Relaxed structures: Fm-3m BaSe(100) on F-43m CdTe(110)

4 cells of BaSe(100) on 3 of CdTe(110), with [001] along [001]; the film is strained by +4.8% and −1.2% in the plane and −0.3% along its normal. The learned potential PET-MAD placed the film on the substrate, for up to three pairs of terminations. DFT then relaxed up to 6 Å on each side of the interface, with the rest of the substrate held and the rest of the film rigid, and the same atoms of each slab alone.

The interface (24 Ba, 30 Cd, 24 Se and 30 Te atoms), relaxed in r2SCAN+rVV10:
108
Lattice="0 6.5269 0 -13.8457 0 0 0 0 53.76" pbc="T T F"
Te -9.233 5.041 6.7
Te -4.618 5.041 6.7
Te -0.002 5.041 6.7
Cd -11.542 3.733 7.507
Cd -6.927 3.733 7.507
Cd -2.311 3.733 7.507
Cd -9.231 6.459 9.12
Cd -4.616 6.459 9.12
Cd -0.001 6.459 9.12
Te -11.541 1.579 9.249
Te -6.926 1.579 9.249
Te -2.31 1.579 9.249
Cd -11.538 3.264 11.511
Cd -6.923 3.264 11.511
Cd -2.308 3.264 11.511
Te -9.23 4.895 11.511
Te -4.615 4.895 11.511
Te 0 4.895 11.511
Cd -9.23 0 13.819
Cd -4.615 0 13.819
Cd 0 0 13.819
Te -11.538 1.632 13.819
Te -6.923 1.632 13.819
Te -2.308 1.632 13.819
Cd -11.538 3.264 16.126
Cd -6.923 3.264 16.126
Cd -2.308 3.264 16.126
Te -9.23 4.895 16.126
Te -4.615 4.895 16.126
Te 0 4.895 16.126
Cd -9.23 0 18.434
Cd -4.615 0 18.434
Cd 0 0 18.434
Te -11.538 1.632 18.434
Te -6.923 1.632 18.434
Te -2.308 1.632 18.434
Cd -11.538 3.264 20.741
Cd -6.923 3.264 20.741
Cd -2.308 3.264 20.741
Te -9.23 4.895 20.741
Te -4.615 4.895 20.741
Te 0 4.895 20.741
Cd -9.23 0 23.049
Cd -4.615 0 23.049
Cd 0 0 23.049
Te -11.538 1.632 23.049
Te -6.923 1.632 23.049
Te -2.308 1.632 23.049
Te -9.239 4.793 25.223
Cd -11.703 3.345 25.262
Cd -6.77 3.352 25.257
Cd -2.316 3.214 25.425
Te -4.559 4.993 25.483
Te -0.069 4.988 25.48
Cd -9.242 0.549 26.685
Te -2.32 1.5 27.634
Te -11.443 1.887 27.624
Te -7.046 1.897 27.618
Cd -13.655 0.177 27.81
Cd -4.837 0.186 27.81
Se -12.893 6.487 30.52
Se -5.621 6.491 30.517
Ba -9.261 0.207 30.57
Ba -12.786 3.302 30.647
Ba -5.738 3.306 30.651
Ba -2.336 0.137 30.82
Se -9.258 3.501 30.772
Se -2.34 3.473 30.901
Ba -12.731 0.078 33.941
Se -9.263 0.144 33.86
Ba -5.8 0.079 33.941
Se -12.714 3.336 33.916
Se -5.813 3.337 33.919
Ba -9.265 3.4 33.928
Se -2.339 0.128 34.025
Ba -2.342 3.381 34.012
Se -12.726 0.105 37.24
Ba -9.264 0.105 37.24
Se -5.803 0.105 37.24
Ba -2.342 0.105 37.24
Ba -12.726 3.368 37.24
Se -9.264 3.368 37.24
Ba -5.803 3.368 37.24
Se -2.342 3.368 37.24
Ba -12.726 0.105 40.534
Se -9.264 0.105 40.534
Ba -5.803 0.105 40.534
Se -2.342 0.105 40.534
Se -12.726 3.368 40.534
Ba -9.264 3.368 40.534
Se -5.803 3.368 40.534
Ba -2.342 3.368 40.534
Se -12.73 0.108 43.831
Ba -9.257 0.107 43.838
Se -5.807 0.108 43.831
Ba -2.334 0.107 43.838
Ba -12.718 3.371 43.838
Se -9.268 3.371 43.831
Ba -5.795 3.371 43.838
Se -2.345 3.371 43.831
Ba -12.724 0.106 47.046
Ba -5.801 0.106 47.046
Ba -9.262 3.37 47.046
Ba -2.339 3.37 47.046
Se -9.264 0.107 47.072
Se -2.341 0.107 47.072
Se -12.725 3.37 47.072
Se -5.802 3.37 47.072

The strained slab of Fm-3m BaSe(100) alone (24 Ba and 24 Se atoms), relaxed in r2SCAN+rVV10:
48
Lattice="0 6.5269 0 -13.8457 0 0 0 0 30.24" pbc="T T F"
Se -12.732 0.118 6.931
Se -5.807 0.115 6.93
Se -9.268 3.378 6.934
Se -2.343 3.378 6.932
Ba -9.264 0.115 6.959
Ba -2.338 0.114 6.957
Ba -12.723 3.375 6.963
Ba -5.803 3.378 6.959
Ba -12.727 0.116 10.171
Se -9.265 0.115 10.177
Ba -5.805 0.115 10.168
Se -2.346 0.115 10.175
Se -12.729 3.379 10.179
Ba -9.262 3.379 10.171
Se -5.807 3.379 10.177
Ba -2.344 3.377 10.168
Se -12.73 0.113 13.478
Ba -9.268 0.113 13.478
Se -5.807 0.113 13.478
Ba -2.346 0.113 13.478
Ba -12.73 3.377 13.478
Se -9.268 3.377 13.478
Ba -5.807 3.377 13.478
Se -2.346 3.377 13.478
Ba -12.73 0.113 16.772
Se -9.268 0.113 16.772
Ba -5.807 0.113 16.772
Se -2.346 0.113 16.772
Se -12.73 3.377 16.772
Ba -9.268 3.377 16.772
Se -5.807 3.377 16.772
Ba -2.346 3.377 16.772
Se -12.734 0.116 20.069
Ba -9.261 0.116 20.076
Se -5.811 0.116 20.069
Ba -2.338 0.116 20.076
Ba -12.722 3.379 20.076
Se -9.272 3.38 20.069
Ba -5.799 3.379 20.076
Se -2.349 3.38 20.069
Ba -12.728 0.115 23.284
Se -9.268 0.115 23.31
Ba -5.805 0.115 23.284
Se -2.345 0.115 23.31
Se -12.729 3.379 23.31
Ba -9.266 3.378 23.284
Se -5.806 3.379 23.31
Ba -2.344 3.378 23.284
